Relaxed surfaces of SbCu3S3 (P213)

Miller indices refer to the conventional cell with roughly a = 8.3 Å. A slab's termination, or an adsorbate's site, needn't be the most stable one. Unless it was free, the lattice is the bulk crystal's, which may come from another functional.

A (201) slab (60 Cu, 60 S and 20 Sb atoms), relaxed in r2SCAN+rVV10:
140
Lattice="8.3382 0 0 0 18.6448 0 0 0 32.745" pbc="T T F"
Sb 1.774 2.754 7.337
S 2.027 17.658 7.482
S 3.307 14.002 7.787
S 1.135 5.008 7.885
S 4.209 7.027 7.99
S 4.032 2.471 8.079
Cu 3.645 0.292 8.388
Cu 2.449 12.179 8.495
Sb 6.587 6.882 8.604
Cu 3.041 8.731 8.551
S 1.504 10.259 8.626
S 6.384 12.103 8.824
Cu 1.069 0.348 8.876
Sb 2.398 15.833 9.099
Cu 2.612 6.035 9.183
Cu 0.087 3.668 9.283
Cu 7.478 10.251 9.468
Cu 4.552 13.319 9.569
Cu 6.951 16.623 9.746
S 0.112 15.102 9.844
S 5.2 17.856 9.783
Cu 4.749 3.478 9.969
S 6.558 4.819 10.073
Cu 5.185 10.944 10.205
S 0.17 1.688 10.285
Cu 7.843 12.778 10.362
S 6.875 8.36 10.507
Sb 6.053 1.337 10.767
Sb 1.644 9.901 11.099
Cu 3.89 16.561 11.127
S 2.149 6.522 11.31
Cu 1.974 1.115 11.518
S 4.164 14.353 11.585
S 3.288 2.891 11.665
Cu 0.291 7.704 11.743
S 4.057 9.89 11.715
Cu 0.318 16.281 11.772
S 0.992 12.121 11.943
Cu 3.993 7.633 12.038
S 2.122 17.642 12.104
Cu 6.814 5.387 12.216
Sb 6.436 13.786 12.343
Cu 2.613 13.37 12.812
Sb 2.29 4.735 12.999
S 6.226 0.818 13.144
Cu 4.51 2.255 13.44
Cu 7.953 11.04 13.38
S 8.262 4.187 13.457
S 5.287 6.441 13.486
S 7.317 15.806 13.54
S 8.334 8.843 13.768
Cu 4.404 10.682 13.793
Cu 5.808 17.387 13.878
Cu 7.95 2.016 14.044
S 6.131 12.117 14.156
Sb 5.983 8.641 14.409
Sb 1.92 17.407 14.567
S 2.199 13.997 14.909
Cu 3.9 5.446 14.985
Cu 0.406 15.362 15.246
Cu 1.546 8.585 15.333
S 1.078 0.93 15.399
S 4.236 17.272 15.446
S 4.154 3.218 15.454
Cu 0.275 5.188 15.451
S 3.073 10.173 15.552
S 2.065 6.494 15.876
Cu 3.935 15.077 15.867
Sb 6.477 2.676 16.097
Cu 6.716 12.772 16.196
Cu 2.547 2.144 16.549
Sb 2.308 12.24 16.648
S 6.234 8.422 16.869
Cu 8.104 18.484 16.878
S 7.242 4.742 17.193
Cu 4.444 9.728 17.294
S 8.323 11.698 17.291
S 5.247 13.986 17.346
S 0.066 16.289 17.299
Cu 5.715 6.331 17.412
Cu 4.575 18.199 17.499
S 6.368 0.919 17.836
Cu 8.069 9.47 17.76
Sb 6.089 16.153 18.178
Sb 1.814 6.275 18.336
S 1.962 2.799 18.589
Cu 3.781 12.9 18.701
Cu 1.639 16.174 18.867
Cu 0.235 4.234 18.952
S 4.165 6.073 18.977
S 3.148 17.754 19.205
S 1.118 8.475 19.259
S 4.093 10.729 19.289
Cu 0.341 12.661 19.305
Cu 3.784 3.876 19.365
S 2.057 14.098 19.601
Sb 6.459 10.181 19.746
Cu 6.782 1.545 19.933
Sb 2.267 1.13 20.402
Cu 2.645 9.529 20.529
S 6.292 15.919 20.641
Cu 8.162 7.283 20.707
S 5.161 2.795 20.802
S 8.226 5.026 21.03
Cu 4.46 7.212 21.002
Cu 4.487 17.28 20.973
S 7.457 12.025 21.08
S 8.333 0.563 21.16
Cu 6.143 13.801 21.227
S 6.318 8.394 21.435
Sb 5.813 5.015 21.646
Cu 8.059 17 21.618
Sb 1.884 13.579 21.978
S 2.706 6.556 22.238
Cu 3.673 2.137 22.383
Cu 1.016 3.971 22.54
S 4.339 13.228 22.46
S 2.389 10.097 22.672
Cu 0.58 11.438 22.776
S 4.282 18.459 22.901
S 1.031 15.705 22.962
Cu 2.782 16.938 22.999
Cu 0.383 1.597 23.176
Cu 3.309 4.665 23.277
Cu 4.256 11.248 23.462
Cu 6.781 8.881 23.562
Sb 6.568 17.728 23.646
S 2.215 2.813 23.921
Cu 5.238 14.568 23.869
S 5.673 4.656 24.119
Sb 2.418 8.034 24.141
Cu 6.618 2.737 24.25
Cu 7.21 6.185 24.195
Cu 7.814 14.624 24.357
S 8.201 12.445 24.666
S 0.04 7.889 24.755
S 5.304 9.908 24.86
S 7.476 0.914 24.958
S 6.196 15.902 25.263
Sb 5.943 12.162 25.408

A (111) slab (36 Cu, 36 S and 12 Sb atoms), relaxed in r2SCAN+rVV10 with the first 28 atoms held:
84
Lattice="11.792 0 0 5.896 10.2122 0 0 0 27.8502" pbc="T T F"
Cu 5.228 0.386 11.954
Cu 8.844 4.335 11.954
Cu 3.616 5.492 11.954
S 11.016 4.675 12.261
Cu 11.792 6.808 12.253
S 14.027 7.202 12.261
S 10.333 8.547 12.261
Cu 8.844 1.106 13.096
Cu 2.432 2 13.096
Cu 6.412 7.106 13.096
S 6.609 1.245 13.464
S 3.67 3.866 13.464
S 7.41 5.101 13.464
Sb 12.076 3.24 13.972
Sb 8.56 8.346 13.972
Sb 14.74 8.838 13.972
Sb 5.896 3.404 14.437
S 2.211 0.443 14.732
S 10.303 1.693 14.732
S 5.174 8.076 14.732
Cu 0 0 14.798
Cu 6.299 0.233 15.456
Cu 2.948 4.641 15.456
Cu 8.441 5.339 15.456
Cu 11.792 6.808 15.677
S 12.529 4.726 15.896
S 9.62 7.211 15.896
S 13.226 8.487 15.896
S 2.119 0.562 7.326
S 10.246 1.554 7.326
S 5.323 8.096 7.326
Cu 0 0 7.783
Cu 11.24 3.146 8.291
Cu 15.24 8.162 8.291
Cu 8.896 9.117 8.291
S 12.505 4.834 8.442
S 9.726 7.178 8.442
S 13.145 8.413 8.442
Sb 8.529 1.38 9.039
Sb 2.826 2.136 9.039
Sb 6.333 6.697 9.039
Cu 14.505 4.769 9.222
Cu 8.67 5.478 9.222
Cu 12.202 10.177 9.222
Sb 11.792 6.808 9.731
S 4.982 1.419 10.053
Cu 5.896 3.404 10.112
S 8.072 3.605 10.053
S 4.634 5.188 10.053
Cu 12.21 3.707 10.577
Cu 8.897 7.997 10.577
Cu 14.269 8.721 10.577
Cu 0 0 10.765
S 9.595 0.368 11.015
S 1.417 1.719 11.015
S 6.676 8.126 11.015
Cu 2.929 1.07 16.841
Cu 9.401 2.002 16.841
Cu 5.358 7.14 16.841
S 5.1 1.256 17.053
Cu 5.896 3.404 17.125
S 8.154 3.789 17.053
S 4.434 5.167 17.053
S 12.777 1.735 17.759
S 6.906 8.492 17.759
S 15.693 10.197 17.759
Cu 12.197 3.966 18.042
Cu 9.128 7.878 18.042
Cu 14.051 8.58 18.042
Sb 14.418 5.08 18.855
Sb 8.982 5.398 18.855
Sb 11.976 9.946 18.855
Cu 8.514 1.107 19.075
Cu 2.597 2.285 19.075
Cu 6.576 6.82 19.075
Sb 0 0 19.213
Cu 11.792 6.808 19.825
S 11.068 4.63 19.852
S 14.041 7.27 19.852
S 10.268 8.524 19.852
Cu 5.896 3.404 20.036
S 6.863 1.447 20.427
S 3.718 3.545 20.427
S 7.108 5.22 20.427

A (100) slab (24 Cu, 24 S and 8 Sb atoms), relaxed in r2SCAN+rVV10 with the first 25 atoms held:
56
Lattice="8.3382 0 0 0 8.3382 0 0 0 30.2619" pbc="T T F"
Cu 5.781 5.781 11.862
Sb 6.455 1.884 12.133
S 7.279 4.208 12.317
S 1.059 0.039 12.352
Sb 1.884 6.053 12.535
Cu 2.557 1.612 12.807
S 4.208 6.236 13.359
Cu 0.365 4.534 14.054
Cu 8.053 8.053 14.134
S 2.102 3.11 14.38
S 6.271 1.059 14.457
Cu 3.884 4.454 14.704
Cu 4.534 7.973 14.784
S 0.039 6.271 15.478
Cu 6.726 2.557 16.031
Sb 6.053 6.455 16.302
S 5.229 4.13 16.486
S 3.11 8.3 16.521
Sb 2.286 2.286 16.704
Cu 1.612 6.726 16.976
S 8.3 2.102 17.528
Cu 3.804 3.804 18.223
Cu 4.454 0.285 18.303
S 2.067 5.229 18.549
S 6.236 7.279 18.627
S 0.024 5.609 7.49
Sb 6.091 6.393 7.816
S 3.049 8.127 8.04
S 5.428 4.076 8.248
Sb 2.401 2.091 8.307
Cu 7.673 3.669 8.441
Cu 1.583 6.65 8.677
S 0.24 1.916 9.402
Cu 4.17 0.497 9.817
Cu 3.987 3.854 9.896
S 5.962 7.301 10.189
S 2.207 5.181 10.273
Cu 7.796 0.166 10.705
Cu 0.47 3.799 10.688
S 4.123 2.119 11.352
Cu 8.051 0.261 18.844
Cu 0.32 3.864 18.903
S 4.175 2.094 19.645
Cu 5.75 5.774 20.165
S 1.42 0.112 20.29
Sb 6.52 1.762 20.433
S 7.231 4.14 20.614
Sb 1.745 6.096 20.858
Cu 2.701 1.914 21.261
S 4.14 5.884 21.672
Cu 0.655 3.687 21.83
Cu 0.419 1.095 22.13
Cu 5.385 7.586 22.147
Cu 3.226 4.06 22.447
S 6.546 0.952 22.751
S 1.887 2.556 23.238

A (211) slab (36 Cu, 36 S and 12 Sb atoms), relaxed in r2SCAN+rVV10 with the first 28 atoms held:
84
Lattice="11.792 0 0 0 14.4422 0 0 0 23.34" pbc="T T F"
Sb 2.664 8.309 10.544
Cu 8.844 0.385 10.708
Cu 8.844 4.321 10.708
Sb 8.844 8.773 10.708
Cu 8.844 11.403 10.708
Cu 2.545 4.979 10.941
Cu 2.432 12.246 11.006
S 11.016 0.604 11.111
Cu 3.616 1.476 11.094
S 6.609 11.411 11.102
S 6.633 4.254 11.151
S 11.07 7.801 11.171
Cu 5.896 6.29 11.639
Cu 0 2.618 11.814
Cu 0 9.793 11.945
S 2.235 2.987 11.953
S 3.724 6.597 11.979
S 2.211 10.232 12.03
S 3.67 13.883 11.976
Sb 0.284 13.123 12.246
S 7.41 0.604 12.388
S 10.333 4.254 12.401
S 7.33 7.801 12.405
S 10.303 11.411 12.447
Cu 6.299 9.793 12.643
Cu 6.412 2.618 12.708
Sb 5.896 13.123 12.738
Cu 11.124 6.29 12.796
Sb 8.378 13.061 7.118
Sb 2.719 13.354 7.11
S 0.335 8.982 7.285
S 4.948 12.452 7.49
S 0.677 1.857 7.621
S 5.26 5.369 7.609
Cu 2.355 9.269 7.953
Cu 8.737 9.805 8.182
Cu 2.697 1.295 8.252
Cu 0.31 10.929 8.252
Cu 6.125 14.084 8.366
Cu 8.554 2.604 8.509
S 9.802 4.35 8.528
Cu 3.352 5.465 8.489
S 7.696 7.925 8.527
Cu 5.392 7.341 8.605
S 9.746 11.661 8.571
S 8.157 0.489 8.655
Cu 9.081 6.33 8.839
Sb 6.186 3.462 8.851
S 4.336 9.267 8.935
S 4.691 1.399 9.116
S 1.331 5.645 9.093
S 1.395 12.661 9.056
Cu 0.404 0.254 9.189
Cu 0.326 7.879 9.195
Sb 0.198 3.477 9.377
Cu 5.244 11.334 9.362
Sb 8.57 3.527 14.037
Cu 2.765 13.831 14
Sb 3.139 3.867 14.131
Cu 3.105 6.587 14.185
S 0.901 7.209 14.166
Cu 2.794 10.002 14.178
Cu 8.39 0.097 14.417
Cu 8.423 7.412 14.375
S 5.048 10.199 14.432
Cu 9.182 11.25 14.399
S 5.155 2.513 14.597
S 0.537 13.846 14.554
Cu 11.761 1.572 14.781
Cu 0.694 5.163 14.781
S 9.695 9.155 14.976
Cu 5.651 12.369 15.211
Cu 4.522 0.593 15.252
S 9.6 1.742 15.282
Cu 6.611 5.905 15.44
S 7.853 12.645 15.351
S 1.255 3.2 15.526
S 8.729 5.482 15.54
Cu 1.777 12.14 15.502
S 4.658 6.765 15.781
Sb 6.212 8.626 15.852
S 3.769 13.197 16.036
S 1.7 10.061 16.107
Sb 11.689 8.396 16.154

A (211) slab (36 Cu, 36 S and 12 Sb atoms), relaxed in r2SCAN+rVV10 with the first 28 atoms held:
84
Lattice="11.792 0 0 0 14.4422 0 0 0 23.34" pbc="T T F"
Sb 2.664 8.309 10.544
Cu 8.844 0.385 10.708
Cu 8.844 4.321 10.708
Sb 8.844 8.773 10.708
Cu 8.844 11.403 10.708
Cu 2.545 4.979 10.941
Cu 2.432 12.246 11.006
S 11.016 0.604 11.111
Cu 3.616 1.476 11.094
S 6.609 11.411 11.102
S 6.633 4.254 11.151
S 11.07 7.801 11.171
Cu 5.896 6.29 11.639
Cu 0 2.618 11.814
Cu 0 9.793 11.945
S 2.235 2.987 11.953
S 3.724 6.597 11.979
S 2.211 10.232 12.03
S 3.67 13.883 11.976
Sb 0.284 13.123 12.246
S 7.41 0.604 12.388
S 10.333 4.254 12.401
S 7.33 7.801 12.405
S 10.303 11.411 12.447
Cu 6.299 9.793 12.643
Cu 6.412 2.618 12.708
Sb 5.896 13.123 12.738
Cu 11.124 6.29 12.796
Sb 8.38 13.18 7.137
Sb 2.792 13.376 7.13
S 0.33 8.984 7.317
S 0.685 1.859 7.633
S 5.277 5.447 7.621
S 5.04 12.545 7.602
Cu 2.369 9.236 7.954
Cu 8.726 9.842 8.209
Cu 2.721 1.314 8.251
Cu 0.316 10.933 8.268
Cu 6.211 14.242 8.382
Cu 8.606 2.807 8.492
Cu 3.365 5.427 8.486
S 7.906 7.842 8.47
S 8.258 0.662 8.629
S 9.822 4.6 8.595
Cu 5.618 7.394 8.637
S 9.707 11.722 8.572
Sb 6.201 3.531 8.826
S 4.362 9.22 8.93
S 1.419 12.66 9.045
S 4.713 1.473 9.127
S 1.353 5.602 9.093
Cu 0.434 0.248 9.199
Cu 0.371 7.803 9.187
Cu 9.734 6.754 9.263
Sb 0.12 3.483 9.366
Cu 5.223 11.266 9.378
Sb 8.571 3.524 14.037
Cu 2.778 13.84 14.008
Sb 3.134 3.87 14.128
Cu 3.097 6.595 14.181
S 0.896 7.221 14.162
Cu 2.803 10.003 14.178
Cu 8.39 0.093 14.415
Cu 8.403 7.402 14.387
S 5.056 10.195 14.437
Cu 9.176 11.26 14.4
S 5.155 2.522 14.6
S 0.544 13.849 14.555
Cu 11.772 1.572 14.778
Cu 0.689 5.173 14.775
S 9.705 9.147 14.911
Cu 5.664 12.365 15.219
Cu 4.53 0.598 15.258
S 9.608 1.737 15.276
Cu 6.593 5.892 15.441
S 7.863 12.651 15.379
S 1.248 3.212 15.528
S 8.711 5.474 15.548
Cu 1.777 12.144 15.495
S 4.644 6.759 15.785
Sb 6.208 8.615 15.862
S 3.775 13.198 16.034
Sb 11.677 8.413 16.141
S 1.701 10.065 16.104

A (210) slab (36 Cu, 36 S and 12 Sb atoms), relaxed in r2SCAN+rVV10 with the first 30 atoms held:
84
Lattice="8.3382 0 0 0 18.6448 0 0 0 25.7218" pbc="T T F"
Cu 0.285 8.94 10.869
Cu 4.454 0.382 11.124
S 0.039 13.044 11.486
Cu 7.973 18.482 11.486
S 2.102 5.154 11.896
S 2.067 9.831 11.927
S 7.279 7.491 11.955
Sb 6.053 12.389 12.019
S 1.059 16.782 11.971
Cu 6.726 3.43 12.14
Sb 2.286 2.707 12.198
S 8.3 1.888 12.403
Cu 8.053 15.043 12.479
Cu 1.612 11.908 12.562
Cu 4.534 14.426 12.698
Cu 0.365 6.083 13.024
Cu 3.884 5.466 13.243
Cu 5.781 8.601 13.159
S 4.13 18.622 13.319
Sb 6.455 17.802 13.523
Cu 2.557 17.079 13.582
Sb 1.884 8.12 13.703
S 5.229 3.727 13.751
S 6.236 10.679 13.795
S 3.11 13.019 13.766
S 6.271 15.355 13.826
Cu 3.804 2.028 14.236
S 4.208 7.466 14.236
Cu 0.285 1.482 14.598
Cu 4.454 11.569 14.853
S 1.53 5.316 7.87
S 8.295 1.969 8.025
S 6.963 14.336 8.12
Cu 0.028 15.947 8.092
Sb 6.134 1.041 8.196
S 1.823 17.189 8.211
Sb 2.657 10.106 8.262
Cu 0.42 7.041 8.536
S 2.201 12.415 8.5
S 0.372 9.25 8.59
Cu 8.303 4.154 8.797
Cu 1.335 0.558 8.964
Cu 0.277 13.315 9.216
Cu 7.291 10.654 9.373
Cu 6.193 15.968 9.396
Cu 4.094 13.1 9.505
Cu 4.862 2.768 9.777
Cu 2.417 5.82 9.784
Sb 6.342 6.708 9.787
S 2.974 1.709 10.048
S 5.296 11.174 9.98
Sb 1.932 15.521 10.004
S 6.462 4.22 10.075
S 6.243 18.102 10.081
S 4.038 7.334 10.237
S 4.371 15.076 10.527
Cu 3.875 9.515 10.562
S 0.202 5.433 15.195
Cu 8.044 10.994 15.16
S 8.207 13.175 15.485
S 2.074 2.407 15.64
S 2.292 16.29 15.646
S 7.143 0.155 15.674
Sb 6.102 4.988 15.718
S 1.127 9.335 15.742
Sb 2.173 13.801 15.935
Cu 6.586 14.69 15.938
Cu 0.693 17.741 15.944
Cu 8.263 7.409 16.217
Cu 2.024 4.541 16.326
Cu 3.121 9.856 16.349
Cu 4.446 7.194 16.505
Cu 5.504 1.307 16.758
Cu 4.134 16.355 16.925
S 4.541 11.259 17.132
S 6.37 8.094 17.221
Cu 4.589 13.469 17.185
Sb 1.965 0.823 17.526
S 5.992 3.321 17.511
Sb 6.826 10.403 17.46
Cu 4.197 4.562 17.63
S 2.794 6.174 17.601
S 4.125 18.54 17.697
S 5.699 15.194 17.852
